Relaxed crystal structures

CsBiF6 (Fm-3m), relaxed in PBE0:
{"group": "Fm-3m", "cell": {"a": 10.004}, "sites": [["Cs", "4a", 0, 0, 0], ["Bi", "4b", 0.5, 0.5, 0.5], ["F", "24e", 0.301, 0, 0]]}

TlBiF6 (Fm-3m), relaxed in r2SCAN:
{"group": "Fm-3m", "cell": {"a": 9.402}, "sites": [["Tl", "4a", 0, 0, 0], ["Bi", "4b", 0.5, 0.5, 0.5], ["F", "24e", 0.2856, 0, 0]]}

FrBiF6 (Fm-3m), relaxed in r2SCAN:
{"group": "Fm-3m", "cell": {"a": 10.123}, "sites": [["Fr", "4a", 0, 0, 0], ["Bi", "4b", 0.5, 0.5, 0.5], ["F", "24e", 0.3019, 0, 0]]}
